Relaxed surfaces of Gd3Bi2O8 (Cm)

Miller indices refer to the conventional cell with roughly a = 13.2 Å, b = 3.8 Å, c = 9.6 Å, beta = 120.0°. A slab's termination, or an adsorbate's site, needn't be the most stable one. Unless it was free, the lattice is the bulk crystal's, which may come from another functional.

A (001) slab (8 Bi, 12 Gd and 32 O atoms), relaxed in r2SCAN+rVV10 with the first 22 atoms held:
52
Lattice="6.7915 0 0 -2.0386 7.1571 0 0 0 31.8726" pbc="T T F"
O 2.126 0.605 13.164
O 1.106 4.184 13.164
Bi 4.232 1.205 13.268
Bi 3.213 4.784 13.268
O -0.474 1.8 13.387
O -1.493 5.378 13.387
O 3.973 3.066 14.567
O 2.954 6.645 14.567
Gd 0.534 0.152 14.857
Gd -0.486 3.731 14.857
O 0.885 2.186 15.936
O -0.135 5.765 15.936
Bi 2.985 2.785 16.875
Bi 1.966 6.363 16.875
O 5.411 3.476 17.02
O 4.392 7.054 17.02
O 4.103 1.169 17.884
O 3.084 4.747 17.884
Gd -0.319 1.843 17.976
Gd -1.339 5.422 17.976
O 1.74 2.43 18.863
O 0.721 6.009 18.863
Bi 0.744 3.825 8.711
Bi 1.302 0.207 8.759
O 2.589 4.698 8.765
O 5.238 1.563 8.972
O 5.043 5.419 9.019
O 1.978 2.257 9.544
Gd 4.242 3.353 9.638
O 0.874 6.519 9.705
Gd 3.145 6.681 9.733
O -0.166 3.794 10.653
O 0.484 0.25 10.762
Gd 0.045 5.845 11.709
Gd 1.104 2.219 11.767
O 3.435 3.241 11.828
O 2.488 6.227 11.9
Gd 3.161 0.893 19.925
Gd 2.202 4.454 19.986
O 4.635 4.72 20.103
O 5.522 1.592 20.294
O 2.013 6.387 21.329
O 1.472 0.51 21.47
O 3.262 2.796 21.532
Bi 5.3 3.437 21.615
O 0.587 3.927 21.568
Bi 6.051 0.066 21.841
Gd 0.323 6.077 22.799
O 6.046 1.948 22.982
Gd 1.629 2.183 22.961
O 5.15 4.982 22.964
O 2.342 0.581 24.074

A (001) slab (12 Bi, 18 Gd and 48 O atoms), relaxed in r2SCAN+rVV10 with the first 18 atoms held:
78
Lattice="6.7915 0 0 -2.0386 7.1571 0 0 0 40.1189" pbc="T T F"
O 4.103 1.169 17.884
O 3.084 4.747 17.884
Gd -0.319 1.843 17.976
Gd -1.339 5.422 17.976
O 1.74 2.43 18.863
O 0.721 6.009 18.863
Gd 3.197 0.911 20.015
Gd 2.177 4.489 20.015
O 5.599 1.595 20.159
O 4.58 5.173 20.159
O 3.215 2.85 21.411
O 2.195 6.429 21.411
Bi 5.321 3.45 21.515
Bi 4.302 7.029 21.515
O 1.635 0.466 21.633
O 0.615 4.044 21.633
O 6.082 1.732 22.813
O 5.062 5.311 22.813
O 2.598 4.709 8.66
Bi 1.249 0.287 8.828
Bi 0.709 3.925 8.776
O 5.197 1.562 8.999
O 5.007 5.463 9.159
O 1.971 2.301 9.577
Gd 4.19 3.38 9.632
O 0.812 6.421 9.648
Gd 3.094 6.677 9.696
O -0.141 3.807 10.749
O 0.48 0.346 10.837
Gd -0.043 5.876 11.741
O 3.324 3.406 11.755
Gd 1.159 2.302 11.86
O 2.447 6.295 11.858
Bi 4.371 1.089 13.037
O 2.202 0.595 13.206
Bi 3.182 4.832 13.278
O 1.158 4.339 13.352
O 5.196 5.418 13.362
O -0.37 1.898 13.543
O 2.992 6.694 14.479
O 3.872 3.383 14.631
Gd 0.585 0.223 14.856
Gd -0.51 3.772 14.888
O 0.916 2.237 16.009
O -0.126 5.803 15.976
Bi 2.982 2.804 16.84
Bi 1.971 6.376 16.868
O 5.42 3.479 17.035
O 4.388 7.059 17.008
Gd 1.624 2.405 23.079
Gd 0.599 5.991 23.099
O 2.988 0.872 24.203
O 1.965 4.432 24.18
Bi 5.118 1.518 25.046
Bi 4.044 5.101 25.054
O 0.705 2.163 25.232
O -0.279 5.773 25.298
O 5.145 3.497 26.054
O 4.18 7.074 26.121
Gd 1.77 0.556 26.238
Gd 0.757 4.096 26.218
O 3.822 1.163 27.115
O 2.804 4.722 27.055
Gd 3.196 6.77 28.132
Gd 4.28 3.169 28.183
O -0.082 3.392 28.296
O 0.809 0.299 28.541
O 4.091 5.103 29.536
O 1.49 6.373 29.679
O 5.34 1.507 29.756
Bi 0.584 2.144 29.836
O 2.66 2.645 29.775
Bi -0.718 5.944 30.1
Gd 2.397 4.789 31
O 1.333 0.679 31.222
Gd 3.708 0.896 31.171
O 0.425 3.7 31.167
O 2.391 6.45 32.278

A (20-3) slab (16 Bi, 24 Gd and 64 O atoms, net moment 1.2 μB), relaxed in r2SCAN+rVV10 with the first 42 atoms held:
104
Lattice="7.4417 0 0 1.8604 16.8774 0 0 0 28.1455" pbc="T T F"
O 1.86 12.564 12.028
O 5.581 12.564 12.028
O 3.721 15.388 12.002
O 7.442 15.388 12.002
O 1.86 5.486 12.107
O 5.581 5.486 12.107
O 3.721 2.077 12.43
O 7.442 2.077 12.43
Bi 3.721 4.442 12.678
Bi 7.442 4.442 12.678
Gd 1.86 0.769 12.934
Gd 5.581 0.769 12.934
Gd 3.721 11.404 12.978
Gd 7.442 11.404 12.978
Bi 1.86 14.526 13.008
Bi 5.581 14.526 13.008
Gd 1.86 7.68 13.23
Gd 5.581 7.68 13.23
O 1.86 9.982 13.502
O 5.581 9.982 13.502
O 3.721 6.713 13.783
O 7.442 6.713 13.783
O 1.86 16.476 13.964
O 5.581 16.476 13.964
O 3.721 13.653 14.073
O 7.442 13.653 14.073
O 1.86 1.386 15.22
O 5.581 1.386 15.22
O 3.721 4.21 15.193
O 7.442 4.21 15.193
O 3.721 11.185 15.298
O 7.442 11.185 15.298
O 1.86 7.776 15.621
O 5.581 7.776 15.621
Bi 1.86 10.14 15.869
Bi 5.581 10.14 15.869
Gd 3.721 6.468 16.125
Gd 7.442 6.468 16.125
Gd 3.721 0.226 16.169
Gd 7.442 0.226 16.169
Bi 1.86 3.348 16.199
Bi 5.581 3.348 16.199
O 1.682 9.852 8.76
O 5.918 9.885 8.787
O 7.566 6.864 9.049
O 1.961 16.526 8.969
O 5.486 16.535 8.966
O 1.865 3.092 9.061
O 3.627 6.681 9.169
O 3.712 13.359 9.428
O 7.434 13.246 9.477
Bi 3.433 8.844 9.635
Gd 1.875 5.248 9.706
Bi 3.725 15.604 9.683
Bi 7.441 15.702 9.661
Bi 7.44 8.846 9.752
Gd 5.637 11.921 9.827
Gd 1.808 11.996 9.836
Gd 5.621 5.879 9.938
Gd 3.585 2.016 10.044
Gd 7.583 2.019 10.039
O 3.913 4.242 10.44
O 7.258 4.269 10.406
O 5.585 0.955 10.507
O 1.86 0.821 10.715
O 3.698 10.773 10.746
O 1.796 8.226 10.948
O 7.479 10.7 10.853
O 5.886 7.974 10.954
Gd 3.711 13.391 16.427
Gd 7.466 13.39 16.435
O 3.714 15.709 16.766
O 7.446 15.709 16.797
O 5.581 12.455 16.915
O 1.873 12.341 17
O 1.858 5.217 17.088
O 5.577 5.411 17.056
O 0.317 2.378 17.265
O 3.406 2.377 17.263
O 6.078 9.95 18.146
O 3.712 7.112 18.391
O 7.438 7.068 18.409
O 1.857 16.819 18.47
O 5.582 16.818 18.465
O 1.859 9.717 18.577
O 3.733 13.613 18.773
O 7.471 13.582 18.76
Bi 3.724 15.847 19.061
Bi 7.441 15.87 19.084
Gd 5.581 5.723 19.156
Gd 5.678 12.006 19.169
Gd 1.912 12.071 19.248
Gd 1.826 5.815 19.33
Gd 3.676 2.24 19.528
Gd 7.482 2.226 19.529
Bi 7.488 9.022 19.572
O 3.73 4.498 19.682
O 7.408 4.483 19.693
Bi 3.5 8.853 19.735
O 5.577 1.369 20.004
O 3.796 11.095 19.976
O 1.862 1.354 20.221
O 7.53 11.181 20.207
O 1.841 7.777 20.546

A (30-1) slab (20 Bi, 30 Gd and 80 O atoms), relaxed in r2SCAN+rVV10 with the first 52 atoms held:
130
Lattice="7.4417 0 0 -3.7209 24.7871 0 0 0 26.7241" pbc="T T F"
Gd -1.86 24.394 11.707
Gd 1.86 24.394 11.707
O 1.86 3.779 11.756
O 5.581 3.779 11.756
Bi 0 21.241 11.821
Bi 3.721 21.241 11.821
O 0 16.255 12.036
O 3.721 16.255 12.036
O -1.86 13.102 12.175
O 1.86 13.102 12.175
O 0 0.965 12.342
O 3.721 0.965 12.342
O 0 9.45 12.36
O 3.721 9.45 12.36
Bi -1.86 17.593 12.361
Bi 1.86 17.593 12.361
O -1.86 22.208 12.515
O 1.86 22.208 12.515
O 0 18.873 12.702
O 3.721 18.873 12.702
O 1.86 6.645 12.826
O 5.581 6.645 12.826
Gd 0 14.019 12.806
Gd 3.721 14.019 12.806
Gd 1.86 10.885 12.968
Gd 5.581 10.885 12.968
Gd 0 7.734 13.88
Gd 3.721 7.734 13.88
O 0 11.906 13.929
O 3.721 11.906 13.929
Bi 1.86 4.58 13.994
Bi 5.581 4.58 13.994
O -1.86 24.382 14.209
O 1.86 24.382 14.209
O 0 21.228 14.348
O 3.721 21.228 14.348
Bi 0 0.933 14.534
Bi 3.721 0.933 14.534
O 1.86 9.092 14.515
O 5.581 9.092 14.515
O -1.86 17.576 14.533
O 1.86 17.576 14.533
O 0 5.547 14.688
O 3.721 5.547 14.688
O 1.86 2.213 14.875
O 5.581 2.213 14.875
O 0 14.772 14.999
O 3.721 14.772 14.999
Gd -1.86 22.146 14.979
Gd 1.86 22.146 14.979
Gd 0 19.011 15.141
Gd 3.721 19.011 15.141
O 0.66 24.465 7.736
O 1.883 21.484 7.806
O -1.862 21.628 7.827
Bi 1.573 1.358 7.947
O 3.633 24.725 7.859
O -0.005 18.16 8.131
O 3.746 18.159 8.129
Bi 5.591 1.217 8.199
O 4.034 2.519 8.339
O -0.178 2.567 8.275
Gd 0.05 22.445 8.503
Gd 3.694 22.455 8.5
Gd 1.872 19.346 8.611
Gd -1.853 19.383 8.62
O -1.853 15.219 8.917
O 1.869 15.227 8.913
Gd 0.003 16.359 9.433
Gd 3.733 16.359 9.433
Bi -1.855 13.163 9.713
Bi 1.871 13.171 9.706
O 0.022 20.509 9.715
O 3.737 20.51 9.72
O 1.816 1.346 10.01
O 0.002 5.016 10.03
O 3.706 5.015 10.022
O 5.649 1.298 10.233
O 5.707 8.043 10.152
O 1.943 8.065 10.162
Bi -0.175 9.457 10.204
Bi 3.541 9.457 10.207
O -1.854 17.781 10.302
O 1.869 17.764 10.305
O 0.004 13.927 10.448
O 3.724 13.937 10.458
Gd 3.735 2.865 10.688
Gd 1.857 5.927 10.669
Gd 5.578 5.917 10.655
O 2.018 10.926 10.713
O 5.702 10.912 10.718
O -0.01 23.306 10.679
O 3.723 23.295 10.684
Gd -0.003 2.889 10.768
Bi 3.795 12.806 15.941
Bi 0.023 12.726 16.032
Gd -1.829 16.021 16.127
Gd 1.854 16.011 16.118
O -1.859 20.053 16.151
O 1.86 20.055 16.151
O 1.853 4.537 16.366
O 5.58 4.61 16.391
O 3.439 7.654 16.402
O 0.137 7.717 16.454
O -0.002 0.815 16.61
O 3.719 0.816 16.612
Bi 1.815 9.116 16.625
Bi 5.616 9.273 16.634
O -0.184 10.551 16.588
O 4.019 10.882 16.617
O 3.72 17.149 16.6
O 0.015 17.162 16.641
O 2.085 13.477 16.809
O -1.959 13.612 16.776
Gd 0.014 5.387 16.998
Gd 3.692 5.402 16.984
O -1.863 22.768 17.164
O 1.857 22.769 17.164
Gd 1.86 2.317 17.465
Gd 5.575 2.329 17.47
O -0.002 3.423 18.076
O 3.714 3.418 18.072
Bi -1.863 20.951 18.27
Bi 1.858 20.95 18.269
Gd -0.001 24.103 18.299
Gd 3.718 24.103 18.298
O 1.858 0.433 18.782
O 5.579 0.443 18.778
O -0.003 21.868 19.018
O 3.717 21.869 19.017

A (100) slab (8 Bi, 12 Gd and 32 O atoms, net moment 0.4 μB), relaxed in r2SCAN+rVV10 with the first 18 atoms held:
52
Lattice="7.4417 0 0 0 9.5766 0 0 0 26.6287" pbc="T T F"
O 1.86 3.87 11.375
O 5.581 3.87 11.375
O 0 6.643 12.13
O 3.721 6.643 12.13
Gd 0 9.036 12.089
Gd 3.721 9.036 12.089
O 0 1.801 12.417
O 3.721 1.801 12.417
Bi 1.86 2.845 13.314
Bi 5.581 2.845 13.314
O 0 3.831 14.199
O 3.721 3.831 14.199
O 0 8.711 14.384
O 3.721 8.711 14.384
Bi 0 6.341 14.489
Bi 3.721 6.341 14.489
O 1.86 1.845 15.242
O 5.581 1.845 15.242
Bi 7.438 6.151 7.782
O 1.506 7.228 8.647
O 5.926 7.226 8.645
Bi 1.863 0.041 8.956
Bi 5.578 0.041 8.957
O 1.848 2.262 9.024
O 5.593 2.263 9.024
O 7.44 5.057 9.552
O 3.715 5.181 9.725
O 0 0.481 9.937
O 3.721 0.488 9.949
Gd 0 2.86 10.144
Gd 3.72 2.999 10.066
Gd 1.921 6.143 10.68
Gd 5.515 6.143 10.68
O 1.869 8.573 11.036
O 5.572 8.573 11.036
O 1.864 6.891 15.532
O 5.577 6.888 15.531
Gd 1.931 9.218 15.935
Gd 5.511 9.217 15.937
Gd 0 2.876 16.533
Gd 3.72 2.771 16.602
O 7.44 5.233 16.553
O 3.72 5.289 16.644
O 3.72 0.526 16.91
O 0 0.573 17.111
Gd 1.84 5.734 17.549
Gd 5.599 5.733 17.548
O 1.838 3.485 17.671
O 5.603 3.485 17.672
O 1.495 7.904 18.133
O 5.943 7.905 18.13
Bi 7.44 9.079 18.898

A (11-3) slab (20 Bi, 30 Gd and 80 O atoms), relaxed in r2SCAN+rVV10 with the first 50 atoms held:
130
Lattice="12.5417 0 0 1.0283 13.5439 0 0 0 27.3679" pbc="T T F"
O 2.761 3.709 11.624
O 3.275 10.481 11.624
O 0.858 1.502 11.676
O 1.372 8.274 11.676
Gd 3.273 1.331 11.844
Gd 3.787 8.103 11.844
Bi 6.902 5.407 12.063
Bi 7.416 12.179 12.063
O 5.481 0.811 12.374
O 7.332 2.942 12.409
O 5.995 7.583 12.374
O 7.846 9.714 12.409
O 9.029 5.147 12.599
O 9.543 11.919 12.599
O 10.283 0.611 12.694
O 10.797 7.383 12.694
Gd 9.415 2.742 12.975
Gd 9.93 9.514 12.975
Gd 0.009 0 13.186
Gd 0.523 6.772 13.186
O 2.893 6.574 13.416
O 3.407 13.346 13.416
O 0.949 4.331 13.529
O 1.463 11.103 13.529
Bi 3.252 4.434 13.733
Bi 3.766 11.206 13.733
O 3.617 2.315 14.036
O 5.52 4.522 13.984
O 4.131 9.087 14.036
O 6.035 11.294 13.984
Gd 6.032 2.144 14.204
Gd 6.546 8.915 14.204
Bi 9.662 6.22 14.423
Bi 10.176 12.992 14.423
O 8.241 1.624 14.734
O 8.755 8.396 14.734
O 10.091 3.755 14.769
O 10.605 10.527 14.769
O 11.788 5.96 14.958
O 12.302 12.732 14.958
O 0.501 1.424 15.054
O 1.015 8.196 15.054
Gd 12.175 3.555 15.334
Gd 12.689 10.327 15.334
Gd 2.769 0.813 15.545
Gd 3.283 7.585 15.545
O 5.139 0.615 15.775
O 5.653 7.387 15.775
O 3.708 5.143 15.889
O 4.223 11.915 15.889
O 1.692 0.493 7.796
O 2.206 7.265 7.796
O 5.385 5.533 8.032
O 5.899 12.305 8.032
Gd 3.687 0.583 8.273
Gd 4.201 7.355 8.273
Gd 7.466 4.95 8.791
O 9.683 5.082 8.837
Gd 7.98 11.722 8.791
O 10.197 11.854 8.837
Bi 10.348 2.943 8.974
Bi 10.862 9.715 8.974
O 8.194 2.821 9.293
O 8.708 9.593 9.293
O 0.695 2.975 9.426
O 1.209 9.747 9.426
Gd 0.487 0.607 9.544
Gd 1.001 7.379 9.544
O 10.805 0.898 9.631
Bi 3.912 4.367 9.568
O 11.319 7.67 9.631
Bi 4.426 11.139 9.568
O 4.434 2.015 9.824
O 4.948 8.787 9.824
O 3.43 6.457 10.22
O 3.944 13.229 10.22
O 7.861 6.515 10.332
O 8.375 13.287 10.332
O 5.878 4.25 10.389
O 6.393 11.022 10.389
Gd 6.569 1.917 10.615
Gd 7.083 8.688 10.615
Gd 10.32 6.036 10.74
Gd 10.834 12.808 10.74
O 10.89 3.573 11.113
O 12.757 5.68 11.063
O 11.404 10.345 11.113
O 13.272 12.452 11.063
Bi 0.554 3.624 11.341
Bi 1.068 10.396 11.341
Bi 5.875 5.257 16.192
Bi 6.389 12.029 16.192
O 6.214 3.197 16.401
O 6.728 9.969 16.401
O 8.016 5.248 16.529
O 8.531 12.02 16.529
Gd 8.758 2.86 16.71
Gd 9.272 9.632 16.71
Bi 12.007 0.235 16.822
Bi 12.521 7.007 16.822
O 0.533 4.65 17.029
O 1.047 11.422 17.029
O 11.139 2.469 17.077
O 11.653 9.241 17.077
O 3.038 2.388 17.24
O 3.552 9.16 17.24
O 1.632 0.04 17.511
O 2.146 6.812 17.511
O 7.696 1.215 17.814
O 8.21 7.987 17.814
Gd 5.486 1.553 17.88
Gd 2.621 4.597 17.853
Gd 6 8.325 17.88
Gd 3.135 11.369 17.853
O 5.385 5.961 18.051
O 5.9 12.733 18.051
O 10.813 6.072 18.188
O 11.327 12.844 18.188
O 9.376 3.833 18.642
Gd 11.61 3.943 18.631
Bi 8.719 5.949 18.555
O 9.89 10.605 18.642
Gd 12.124 10.715 18.631
Bi 9.233 12.721 18.555
Bi 2.386 1.637 19.231
Bi 2.9 8.409 19.231
O 1.275 3.465 19.364
O 1.79 10.237 19.364
O 4.317 2.282 19.577
O 4.831 9.054 19.577

A (11-2) slab (8 Bi, 12 Gd and 32 O atoms), relaxed in r2SCAN+rVV10 with the first 19 atoms held:
52
Lattice="6.7915 0 0 -0.0698 10.0951 0 0 0 28.0371" pbc="T T F"
O 3.12 4.89 11.764
O 4.245 8.084 12.043
O 0.776 3.196 12.117
Gd 2.185 9.148 12.076
Gd 3.108 2.576 12.493
Gd 4.682 5.955 13.06
O 3.459 0.52 13.532
O 0.293 5.443 13.536
Bi 5.49 9.503 13.479
O 4.7 3.697 13.84
O 1.125 8.986 13.96
Bi 0.015 3.266 14.27
O 5.589 7.548 14.501
O 2.101 2.826 14.687
O 6.548 1.131 15.041
O 3.226 6.02 14.966
Gd 1.166 7.083 14.999
Gd 2.089 0.512 15.416
Gd 3.663 3.891 15.983
O 3.612 2.895 8.3
O 4.062 6.56 8.817
Bi 2.076 7.21 8.86
O 5.614 10.081 9.127
Gd 3.693 1.038 9.258
O 1.7 5.04 9.49
Gd 4.047 4.446 9.629
O 3.07 8.896 9.674
Gd 5.234 8.096 10.075
Bi 0.007 1.487 10.346
O 4.763 2.339 10.844
O 2.252 1.066 11.007
O 5.752 5.607 10.955
O 1.189 7.302 10.957
Bi 0.969 5.229 11.431
O 6.594 9.877 11.612
Bi 4.593 7.432 16.449
O 5.947 3.424 16.545
O 2.321 8.506 16.472
O 3.77 1.542 16.649
O 6.693 6.458 16.804
Bi 5.868 1.26 17.098
O 5.736 9.25 17.321
O 1.12 0.908 17.53
O 4.274 5.31 18.018
Gd 6.585 4.786 18.142
Gd 1.079 8.584 18.271
O 1.906 3.652 18.64
Gd 2.926 1.47 18.809
O 5.211 1.992 18.913
O 1.335 6.38 19.133
O 2.41 9.646 19.504
Bi 2.923 5.183 19.617

A (112) slab (12 Bi, 18 Gd and 48 O atoms, net moment 0.1 μB), relaxed in r2SCAN+rVV10 with the first 32 atoms held:
78
Lattice="6.7915 0 0 2.6445 11.8363 0 0 0 30.0457" pbc="T T F"
O 2.51 7.314 11.988
O 1.452 1.38 12.112
Gd 7.931 9.173 12.29
O 6.924 11.379 12.383
O 5.728 5.227 12.676
Bi 4.611 7.089 13.079
Gd 1.306 5.647 13.212
O 7.036 7.483 13.664
O 5.859 1.409 13.885
Gd 4.822 3.556 14.026
O 4.579 11.466 14.112
O 3.365 5.449 14.258
Bi 1.174 1.767 14.377
O 8.282 9.881 14.481
O 7.224 3.947 14.605
Gd 6.912 11.74 14.783
O 3.26 2.11 14.876
O 4.709 7.794 15.169
Bi 3.591 9.656 15.572
Gd 7.078 8.214 15.705
O 6.017 10.05 16.157
O 4.84 3.976 16.378
Gd 3.803 6.124 16.519
O 0.915 2.197 16.605
O 2.346 8.017 16.751
Bi 6.946 4.334 16.87
O 4.618 0.612 16.975
O 6.205 6.514 17.098
Gd 3.248 2.471 17.276
O 2.241 4.677 17.369
O 3.69 10.361 17.663
Bi 6.719 0.387 18.065
O 3.796 11.537 7.525
Bi 7.01 1.588 7.974
Gd 3.268 0.195 8.198
O 2.461 2.105 8.42
O 5.456 0.204 8.892
O 3.719 8.172 9.152
Gd 2.848 10.236 9.264
Bi 5.872 8.513 9.399
O 6.54 6.59 9.798
O 6.961 2.309 9.925
O 3.652 4.941 9.866
O 4.966 11.257 9.917
Gd 2.202 6.665 9.961
O 8.013 8.927 9.987
Gd 2.448 3.032 10.547
Bi 5.689 4.582 10.529
O 1.328 4.744 11.235
O 5.582 9.043 11.536
O 2.798 10.695 11.53
Gd 5.883 1.052 11.567
O 4.444 2.781 11.717
Bi 4.852 11.129 11.997
Gd 6.014 10.789 18.237
O 2.337 0.815 18.661
O 3.918 6.484 18.817
Gd 2.82 8.654 18.948
O 6.584 4.632 19.061
O 8.125 10.594 19.157
Bi 5.911 6.711 19.342
O 3.785 3.136 19.495
O 7.933 7.184 19.544
O 5.227 8.877 19.572
Gd 2.219 4.887 19.919
O 6.647 1.318 20.03
Gd 2.351 1.451 20.797
Bi 5.558 2.959 20.837
O 1.293 3.294 21.139
O 2.67 9 21.131
Gd 8.511 11.18 21.29
O 5.922 6.727 21.365
O 4.137 11.268 21.469
O 4.469 1.193 21.59
O 2.511 5.937 21.733
Bi 4.89 9.302 21.803
Gd 7.981 7.567 21.882
O 6.991 9.747 22.064

A (10-2) slab (20 Bi, 30 Gd and 80 O atoms, net moment 0.5 μB), relaxed in r2SCAN+rVV10 with the first 48 atoms held:
130
Lattice="7.4417 0 0 0 22.8008 0 0 0 27.883" pbc="T T F"
O 1.86 5.165 11.918
O 5.581 5.165 11.918
Bi 0 15.869 12.329
Bi 3.721 15.869 12.329
O 0 2.385 12.421
O 3.721 2.385 12.421
O 0 13.493 12.415
O 3.721 13.493 12.415
Gd 1.86 19.153 12.423
Gd 5.581 19.153 12.423
O 1.86 21.47 12.37
O 5.581 21.47 12.37
O 1.86 9.902 12.49
O 5.581 9.902 12.49
O 0 7.11 12.912
O 3.721 7.11 12.912
Gd 1.86 12.268 13.097
Gd 5.581 12.268 13.097
O 0 18.273 13.106
O 3.721 18.273 13.106
Bi 0 9.19 13.607
Bi 3.721 9.19 13.607
O 0 0.112 13.98
O 3.721 0.112 13.98
Gd 1.86 6.094 14.014
Gd 5.581 6.094 14.014
O 0 11.254 14.281
O 3.721 11.254 14.281
O 0 4.759 14.732
O 3.721 4.759 14.732
Bi 1.86 21.959 14.691
Bi 5.581 21.959 14.691
Gd 0 2.442 14.785
Gd 3.721 2.442 14.785
O 1.86 8.474 14.784
O 5.581 8.474 14.784
O 1.86 19.583 14.777
O 5.581 19.583 14.777
O 0 15.992 14.852
O 3.721 15.992 14.852
O 1.86 13.199 15.274
O 5.581 13.199 15.274
O 1.86 1.562 15.468
O 5.581 1.562 15.468
Gd 0 18.358 15.46
Gd 3.721 18.358 15.46
Bi 1.86 15.279 15.969
Bi 5.581 15.279 15.969
O 7.436 22.601 7.454
O 3.706 0.899 7.681
O 5.235 20.575 7.68
O 2.2 20.524 7.759
Bi 7.424 20.016 8.018
O 3.757 17.676 8.26
Gd 5.414 0.003 8.437
Gd 2.04 22.729 8.482
O 0.032 17.839 8.578
Bi 3.763 19.729 8.881
O 0.006 10.752 9.345
O 3.71 10.769 9.333
Gd 1.901 16.917 9.369
Gd 5.603 16.905 9.368
O 7.398 21.522 9.591
O 3.795 21.692 9.747
O 7.224 4.039 10.028
O 0.004 15.285 9.954
O 3.728 15.303 9.98
O 4.001 3.977 10.118
O 1.883 7.444 10.129
Bi 1.865 9.787 10.089
Bi 5.579 9.798 10.098
O 5.298 19.02 10.142
O 5.592 7.478 10.223
Gd 0.001 13.054 10.177
Gd 3.719 13.056 10.174
O 2.288 18.995 10.193
O 5.624 1.139 10.544
O 1.856 0.862 10.566
Gd 0.026 6.235 10.781
Gd 3.74 6.245 10.791
O 1.862 12.205 10.82
O 5.578 12.2 10.819
Bi 2.031 3.128 11.008
Bi 5.702 3.182 11.128
O 1.844 16.781 11.633
O 5.595 16.791 11.63
Gd 0.03 22.744 11.618
Gd 3.709 0.001 11.685
Gd 3.728 12.217 16.332
Gd 7.434 12.219 16.331
O 1.873 6.153 16.36
O 5.57 6.157 16.353
O 5.582 17.272 16.639
O 1.864 17.45 16.584
Bi -0.001 5.164 17.001
Bi 3.724 5.166 17.008
Gd 5.578 8.524 17.049
O 7.43 3.022 17.087
Gd 1.865 8.521 17.05
O 2.314 22.02 17.091
O 3.741 2.954 17.155
O 4.019 14.43 17.204
O 7.139 14.437 17.211
O 1.865 10.919 17.294
O 5.578 10.918 17.269
O 5.592 21.941 17.349
O 3.822 19.313 17.543
Gd 1.957 1.385 17.742
O 7.379 19.289 17.675
Gd 5.624 1.445 17.752
O 3.722 7.998 17.928
O 0 8.05 17.929
Bi 3.735 21.241 18.458
O 0.068 0.754 18.638
Gd 1.87 18.239 18.649
O 0.002 12.278 18.71
O 3.72 12.278 18.716
Gd 5.566 18.184 18.721
Bi 7.239 21.242 18.717
O 3.809 0.549 18.899
O 3.72 16.869 19.299
Bi 1.859 11.536 19.406
Bi 5.584 11.54 19.405
Gd 3.756 14.693 19.376
Gd 7.408 14.709 19.386
O 7.433 16.887 19.365
O 2.192 20.334 19.509
O 5.353 20.37 19.598
O 1.859 13.706 19.938
O 5.585 13.663 20.099

A (311) slab (20 Bi, 30 Gd and 80 O atoms), relaxed in r2SCAN+rVV10 with the first 52 atoms held:
130
Lattice="8.5915 0 0 -2.5694 20.3869 0 0 0 26.6885" pbc="T T F"
Gd 5.116 9.134 11.327
Gd 3.831 19.327 11.327
O 3.472 7.748 11.608
O 2.187 17.942 11.608
O -0.082 4.672 11.669
O -1.367 14.865 11.669
Bi 7.102 2.889 11.913
Bi 5.818 13.083 11.913
O 5.71 1.053 12.133
O 4.426 11.247 12.133
O 0.826 8.337 12.267
O -0.458 18.53 12.267
Bi -0.863 6.931 12.486
Bi -2.148 17.125 12.486
Gd 1.395 0.228 13.025
O 3.02 1.979 12.989
O 6.744 9.034 12.974
Gd 0.11 10.421 13.025
O 1.735 12.172 12.989
O 5.459 19.227 12.974
O 0.16 2.157 13.122
Gd 1.762 3.98 13.114
O 3.651 5.343 13.075
O -1.125 12.35 13.122
Gd 0.477 14.173 13.114
O 2.366 15.536 13.075
Gd 2.699 7.471 13.615
Gd 1.414 17.664 13.615
O 1.055 6.085 13.897
O -0.23 16.279 13.897
O 6.092 3.009 13.957
O 4.807 13.202 13.957
Bi 4.685 1.226 14.201
Bi 3.401 11.42 14.201
O 2.009 9.584 14.422
O 0.724 19.777 14.422
O 7.001 6.674 14.555
O 5.716 16.868 14.555
Bi 5.311 5.268 14.774
Bi 4.027 15.462 14.774
O 0.603 0.316 15.277
O 4.327 7.371 15.262
Gd 6.284 8.759 15.313
O -0.682 10.509 15.277
O 3.042 17.564 15.262
Gd 4.999 18.952 15.313
O 6.334 0.494 15.411
Gd 7.936 2.317 15.402
O 1.233 3.68 15.363
O 5.049 10.688 15.411
Gd 6.651 12.511 15.402
O -0.051 13.874 15.363
O 7.173 1.592 7.648
O 5.888 11.785 7.648
Bi 5.472 0.345 7.972
Bi 4.187 10.538 7.972
O 4.488 2.142 8.565
O 3.203 12.336 8.565
Gd 6.193 3.619 8.656
O 7.771 5.266 8.679
O 5.017 5.536 8.685
Gd 4.909 13.812 8.656
O 6.487 15.459 8.679
O 3.732 15.73 8.685
Gd 6.609 7.105 8.773
O -0.224 8.657 8.756
Gd 5.324 17.299 8.774
O -1.509 18.851 8.756
Gd 0.221 0.54 8.971
Gd -1.064 10.733 8.97
O 5.793 9.394 9.159
O 4.508 19.588 9.159
Bi 0.965 4.437 9.599
Bi -0.319 14.63 9.599
O 1.897 6.251 9.91
O 3.323 9.993 9.916
O 0.612 16.444 9.91
O 2.038 20.187 9.916
O 7.716 2.225 10.103
Bi 1.541 8.516 10.147
O 6.432 12.418 10.103
Bi 0.256 18.709 10.148
O 1.807 0.563 10.681
O 0.523 10.755 10.68
Gd 3.786 1.844 10.761
Gd 4.05 5.65 10.776
Gd 2.501 12.038 10.761
Gd 2.765 15.844 10.776
O 5.5 3.712 10.885
O 2.642 3.783 10.941
O 6.063 7.074 10.866
O 4.215 13.905 10.885
O 1.357 13.977 10.941
O 4.778 17.267 10.866
Gd 0.268 5.797 15.918
Gd -1.017 15.991 15.918
O 7.15 4.444 16.133
O 5.865 14.637 16.133
O 3.515 1.494 16.216
O 2.23 11.687 16.216
Bi 0.99 9.875 16.491
Bi -0.294 20.068 16.491
O -0.376 8.007 16.635
O -1.66 18.201 16.635
O 4.317 4.694 16.7
O 3.032 14.887 16.7
Bi 2.658 3.5 17.309
O 2.695 9.029 17.336
Bi 1.373 13.693 17.309
O 1.41 19.223 17.336
O 1.982 5.772 17.431
Gd 3.846 7.052 17.413
O 0.697 15.965 17.431
Gd 2.561 17.245 17.413
O 7.116 2.16 17.523
O 5.832 12.354 17.523
Gd 5.455 0.78 17.586
O 5.546 9.036 17.62
Gd 4.17 10.974 17.586
O 4.261 19.229 17.62
Gd 6.115 4.097 18.048
Gd 4.83 14.29 18.048
O 1.266 0.032 18.19
O -0.019 10.225 18.189
O 5.985 6.419 18.296
O 4.699 16.613 18.297
O 4.521 2.666 18.5
O 3.236 12.859 18.5
Bi 7.237 8.271 18.56
Bi 5.952 18.464 18.56
